Relaxed structures from a DFT study of Mn on Co's site in CoSi2 (Fm-3m)

They can include metastable forms and reference structures, such as a clean host or a free molecule. Learned potentials proposed many of the starting structures, and made any amorphous part.

A periodic cell (Co31MnSi64, net moment 1.7 μB), relaxed in PBEsol:
96
Lattice="0 -10.6246 0 -10.6246 0 0 0 0 -10.6246" pbc="T T T"
Si -9.277 -9.316 -9.316
Si -6.637 -9.298 -9.298
Si -3.988 -9.298 -9.298
Si -1.348 -9.316 -9.316
Si -9.277 -6.621 -9.316
Si -6.637 -6.639 -9.298
Si -3.988 -6.639 -9.298
Si -1.348 -6.621 -9.316
Si -9.295 -3.981 -9.298
Si -6.637 -3.981 -9.301
Si -3.988 -3.981 -9.301
Si -1.329 -3.981 -9.298
Si -9.295 -1.332 -9.298
Si -6.637 -1.331 -9.301
Si -3.988 -1.331 -9.301
Si -1.329 -1.332 -9.298
Co -5.312 -7.968 -7.968
Mn 0 -7.968 -7.968
Co -7.957 -5.301 -7.968
Co -2.667 -5.301 -7.968
Co -5.312 -2.656 -7.968
Co 0 -2.656 -7.968
Co -7.957 -0.011 -7.968
Co -2.667 -0.011 -7.968
Si -9.277 -9.316 -6.621
Si -6.637 -9.298 -6.639
Si -3.988 -9.298 -6.639
Si -1.348 -9.316 -6.621
Si -9.277 -6.621 -6.621
Si -6.637 -6.639 -6.639
Si -3.988 -6.639 -6.639
Si -1.348 -6.621 -6.621
Si -9.295 -3.981 -6.639
Si -6.637 -3.981 -6.635
Si -3.988 -3.981 -6.635
Si -1.329 -3.981 -6.639
Si -9.295 -1.332 -6.639
Si -6.637 -1.331 -6.635
Si -3.988 -1.331 -6.635
Si -1.329 -1.332 -6.639
Co -7.957 -7.968 -5.301
Co -2.667 -7.968 -5.301
Co -5.312 -5.312 -5.312
Co 0 -5.301 -5.301
Co -7.968 -2.656 -5.312
Co -2.657 -2.656 -5.312
Co -5.312 -0.001 -5.312
Co 0 -0.011 -5.301
Si -9.295 -9.298 -3.981
Si -6.637 -9.301 -3.981
Si -3.988 -9.301 -3.981
Si -1.329 -9.298 -3.981
Si -9.295 -6.639 -3.981
Si -6.637 -6.635 -3.981
Si -3.988 -6.635 -3.981
Si -1.329 -6.639 -3.981
Si -9.292 -3.981 -3.981
Si -6.638 -3.982 -3.982
Si -3.986 -3.982 -3.982
Si -1.333 -3.981 -3.981
Si -9.292 -1.331 -3.981
Si -6.638 -1.33 -3.982
Si -3.986 -1.33 -3.982
Si -1.333 -1.331 -3.981
Co -5.312 -7.968 -2.656
Co 0 -7.968 -2.656
Co -7.968 -5.312 -2.656
Co -2.657 -5.312 -2.656
Co -5.312 -2.656 -2.656
Co 0 -2.656 -2.656
Co -7.968 -0.001 -2.656
Co -2.657 -0.001 -2.656
Si -9.295 -9.298 -1.332
Si -6.637 -9.301 -1.331
Si -3.988 -9.301 -1.331
Si -1.329 -9.298 -1.332
Si -9.295 -6.639 -1.332
Si -6.637 -6.635 -1.331
Si -3.988 -6.635 -1.331
Si -1.329 -6.639 -1.332
Si -9.292 -3.981 -1.331
Si -6.638 -3.982 -1.33
Si -3.986 -3.982 -1.33
Si -1.333 -3.981 -1.331
Si -9.292 -1.331 -1.331
Si -6.638 -1.33 -1.33
Si -3.986 -1.33 -1.33
Si -1.333 -1.331 -1.331
Co -7.957 -7.968 -0.011
Co -2.667 -7.968 -0.011
Co -5.312 -5.312 -0.001
Co 0 -5.301 -0.011
Co -7.968 -2.656 -0.001
Co -2.657 -2.656 -0.001
Co -5.312 -0.001 -0.001
Co 0 -0.011 -0.011

A periodic cell (Co31MnSi64, net moment 2.1 μB), relaxed in r2SCAN:
96
Lattice="0 -10.6305 0 -10.6305 0 0 0 0 -10.6305" pbc="T T T"
Si -9.267 -9.336 -9.336
Si -6.638 -9.304 -9.304
Si -3.993 -9.304 -9.304
Si -1.363 -9.336 -9.336
Si -9.267 -6.609 -9.336
Si -6.638 -6.642 -9.304
Si -3.993 -6.642 -9.304
Si -1.363 -6.609 -9.336
Si -9.3 -3.98 -9.304
Si -6.64 -3.982 -9.306
Si -3.991 -3.982 -9.306
Si -1.331 -3.98 -9.304
Si -9.3 -1.335 -9.304
Si -6.64 -1.333 -9.306
Si -3.991 -1.333 -9.306
Si -1.331 -1.335 -9.304
Co -5.315 -7.973 -7.973
Mn 0 -7.973 -7.973
Co -7.962 -5.304 -7.973
Co -2.669 -5.304 -7.973
Co -5.315 -2.658 -7.973
Co 0 -2.658 -7.973
Co -7.962 -0.011 -7.973
Co -2.669 -0.011 -7.973
Si -9.267 -9.336 -6.609
Si -6.638 -9.304 -6.642
Si -3.993 -9.304 -6.642
Si -1.363 -9.336 -6.609
Si -9.267 -6.609 -6.609
Si -6.638 -6.642 -6.642
Si -3.993 -6.642 -6.642
Si -1.363 -6.609 -6.609
Si -9.3 -3.98 -6.642
Si -6.64 -3.982 -6.64
Si -3.991 -3.982 -6.64
Si -1.331 -3.98 -6.642
Si -9.3 -1.335 -6.642
Si -6.64 -1.333 -6.64
Si -3.991 -1.333 -6.64
Si -1.331 -1.335 -6.642
Co -7.962 -7.973 -5.304
Co -2.669 -7.973 -5.304
Co -5.315 -5.314 -5.314
Co 0 -5.304 -5.304
Co -7.971 -2.658 -5.314
Co -2.659 -2.658 -5.314
Co -5.315 -0.002 -5.314
Co 0 -0.011 -5.304
Si -9.3 -9.304 -3.98
Si -6.64 -9.306 -3.982
Si -3.991 -9.306 -3.982
Si -1.331 -9.304 -3.98
Si -9.3 -6.642 -3.98
Si -6.64 -6.64 -3.982
Si -3.991 -6.64 -3.982
Si -1.331 -6.642 -3.98
Si -9.298 -3.982 -3.982
Si -6.642 -3.984 -3.984
Si -3.989 -3.984 -3.984
Si -1.333 -3.982 -3.982
Si -9.298 -1.333 -3.982
Si -6.642 -1.331 -3.984
Si -3.989 -1.331 -3.984
Si -1.333 -1.333 -3.982
Co -5.315 -7.973 -2.658
Co 0 -7.973 -2.658
Co -7.971 -5.314 -2.658
Co -2.659 -5.314 -2.658
Co -5.315 -2.658 -2.658
Co 0 -2.658 -2.658
Co -7.971 -0.002 -2.658
Co -2.659 -0.002 -2.658
Si -9.3 -9.304 -1.335
Si -6.64 -9.306 -1.333
Si -3.991 -9.306 -1.333
Si -1.331 -9.304 -1.335
Si -9.3 -6.642 -1.335
Si -6.64 -6.64 -1.333
Si -3.991 -6.64 -1.333
Si -1.331 -6.642 -1.335
Si -9.298 -3.982 -1.333
Si -6.642 -3.984 -1.331
Si -3.989 -3.984 -1.331
Si -1.333 -3.982 -1.333
Si -9.298 -1.333 -1.333
Si -6.642 -1.331 -1.331
Si -3.989 -1.331 -1.331
Si -1.333 -1.333 -1.333
Co -7.962 -7.973 -0.011
Co -2.669 -7.973 -0.011
Co -5.315 -5.314 -0.002
Co 0 -5.304 -0.011
Co -7.971 -2.658 -0.002
Co -2.659 -2.658 -0.002
Co -5.315 -0.002 -0.002
Co 0 -0.011 -0.011

A periodic cell (Co31MnSi64, net moment 1.8 μB), relaxed in RPBE:
96
Lattice="0 -10.7811 0 -10.7811 0 0 0 0 -10.7811" pbc="T T T"
Si -9.408 -9.459 -9.459
Si -1.373 -9.459 -9.459
Si -9.408 -6.713 -9.459
Si -1.373 -6.713 -9.459
Si -6.734 -9.435 -9.435
Si -4.047 -9.435 -9.435
Si -6.734 -6.737 -9.435
Si -4.047 -6.737 -9.435
Si -9.432 -4.039 -9.435
Si -6.734 -4.039 -9.438
Si -4.047 -4.039 -9.438
Si -1.349 -4.039 -9.435
Si -9.432 -1.352 -9.435
Si -6.734 -1.352 -9.438
Si -4.047 -1.352 -9.438
Si -1.349 -1.352 -9.435
Co -5.391 -8.086 -8.086
Mn 0 -8.086 -8.086
Co -8.074 -5.378 -8.086
Co -2.707 -5.378 -8.086
Co -5.391 -2.695 -8.086
Co 0 -2.695 -8.086
Co -8.074 -0.012 -8.086
Co -2.707 -0.012 -8.086
Si -9.408 -9.459 -6.713
Si -1.373 -9.459 -6.713
Si -6.734 -9.435 -6.737
Si -4.047 -9.435 -6.737
Si -9.408 -6.713 -6.713
Si -6.734 -6.737 -6.737
Si -4.047 -6.737 -6.737
Si -1.373 -6.713 -6.713
Si -9.432 -4.039 -6.737
Si -6.734 -4.039 -6.733
Si -4.047 -4.039 -6.733
Si -1.349 -4.039 -6.737
Si -9.432 -1.352 -6.737
Si -6.734 -1.352 -6.733
Si -4.047 -1.352 -6.733
Si -1.349 -1.352 -6.737
Co -8.074 -8.086 -5.378
Co -2.707 -8.086 -5.378
Co -5.391 -5.39 -5.39
Co 0 -5.378 -5.378
Co -8.085 -2.695 -5.39
Co -2.696 -2.695 -5.39
Co -5.391 -0.001 -5.39
Co 0 -0.012 -5.378
Si -9.432 -9.435 -4.039
Si -6.734 -9.438 -4.039
Si -4.047 -9.438 -4.039
Si -1.349 -9.435 -4.039
Si -9.432 -6.737 -4.039
Si -6.734 -6.733 -4.039
Si -4.047 -6.733 -4.039
Si -1.349 -6.737 -4.039
Si -9.429 -4.039 -4.039
Si -6.736 -4.041 -4.041
Si -4.045 -4.041 -4.041
Si -1.352 -4.039 -4.039
Si -9.429 -1.352 -4.039
Si -1.352 -1.352 -4.039
Si -6.736 -1.35 -4.041
Si -4.045 -1.35 -4.041
Co -5.391 -8.086 -2.695
Co 0 -8.086 -2.695
Co -8.085 -5.39 -2.695
Co -2.696 -5.39 -2.695
Co -5.391 -2.695 -2.695
Co 0 -2.695 -2.695
Co -8.085 -0.001 -2.695
Co -2.696 -0.001 -2.695
Si -9.432 -9.435 -1.352
Si -6.734 -9.438 -1.352
Si -4.047 -9.438 -1.352
Si -1.349 -9.435 -1.352
Si -9.432 -6.737 -1.352
Si -6.734 -6.733 -1.352
Si -4.047 -6.733 -1.352
Si -1.349 -6.737 -1.352
Si -9.429 -4.039 -1.352
Si -1.352 -4.039 -1.352
Si -9.429 -1.352 -1.352
Si -1.352 -1.352 -1.352
Si -6.736 -4.041 -1.35
Si -4.045 -4.041 -1.35
Si -6.736 -1.35 -1.35
Si -4.045 -1.35 -1.35
Co -8.074 -8.086 -0.012
Co -2.707 -8.086 -0.012
Co -5.391 -5.39 -0.001
Co 0 -5.378 -0.012
Co -8.085 -2.695 -0.001
Co -2.696 -2.695 -0.001
Co -5.391 -0.001 -0.001
Co 0 -0.012 -0.012
